Relaxed surfaces of CuNbO3 (C2/m)

Miller indices refer to the conventional cell with roughly a = 9.5 Å, b = 8.4 Å, c = 6.8 Å, beta = 90.9°. A slab's termination, or an adsorbate's site, needn't be the most stable one. Unless it was free, the lattice is the bulk crystal's, which may come from another functional.

A (001) slab (16 Cu, 16 Nb and 48 O atoms), relaxed in r2SCAN+U with the first 24 atoms held:
80
Lattice="8.5246 0 0 0 9.5316 0 0 0 28.3214" pbc="T T F"
Nb 0 2.324 12.334
Nb 4.262 7.09 12.334
O 1.394 0.835 12.537
O 7.131 0.835 12.537
O 2.868 5.601 12.537
O 5.656 5.601 12.537
Cu 4.262 2.573 12.761
Cu 0 7.339 12.761
O 0 2.916 14.022
O 4.262 7.682 14.022
Cu 2.935 4.648 14.161
Cu 5.59 4.648 14.161
Cu 1.328 9.413 14.161
Cu 7.197 9.413 14.161
O 4.262 1.613 14.3
O 0 6.379 14.3
Cu 0 1.956 15.56
Cu 4.262 6.722 15.56
O 2.868 3.695 15.785
O 5.656 3.695 15.785
O 1.394 8.461 15.785
O 7.131 8.461 15.785
Nb 4.262 2.206 15.987
Nb 0 6.971 15.987
O 3.952 1.447 7.637
O 0.31 6.213 7.637
Cu 2.778 0.022 7.999
Cu 1.484 4.788 7.999
O 2.622 3.644 9.011
O 5.539 3.763 9.005
O 1.64 8.41 9.011
O 7.248 8.528 9.005
Nb 4.304 2.33 9.165
Cu 1.038 2.479 9.239
Nb 8.483 7.096 9.165
Cu 3.225 7.245 9.239
O 5.681 1.168 9.948
O 7.105 5.934 9.948
O 0.079 1.182 10.328
O 2.984 1.173 10.266
O 1.279 5.939 10.266
O 4.184 5.948 10.328
Nb 5.948 4.692 10.704
Nb 6.839 9.457 10.704
Nb 2.543 4.725 10.847
Nb 1.72 9.491 10.847
O 4.237 3.481 11.146
O 0.026 8.247 11.146
O 7.166 3.478 11.452
O 5.621 8.243 11.452
O 1.437 3.413 11.624
O 2.825 8.179 11.624
O 5.7 1.116 16.697
O 7.087 5.882 16.697
O 2.904 1.052 16.869
O 1.358 5.818 16.869
O 8.499 1.048 17.175
O 4.288 5.814 17.175
Nb 5.982 4.57 17.475
Nb 6.805 9.336 17.475
Nb 2.577 4.604 17.618
Nb 1.686 9.369 17.618
O 4.341 3.348 17.994
O 8.446 8.113 17.994
O 7.246 3.356 18.055
O 5.541 8.122 18.055
O 1.419 3.362 18.374
O 2.843 8.127 18.374
Cu 5.3 2.05 19.083
Cu 7.487 6.816 19.083
Nb 0.042 2.199 19.156
Nb 4.22 6.965 19.156
O 1.277 0.767 19.316
O 6.885 0.885 19.311
O 2.985 5.533 19.316
O 5.902 5.651 19.311
Cu 7.041 4.507 20.322
Cu 5.746 9.273 20.322
O 8.214 3.082 20.684
O 4.573 7.848 20.684
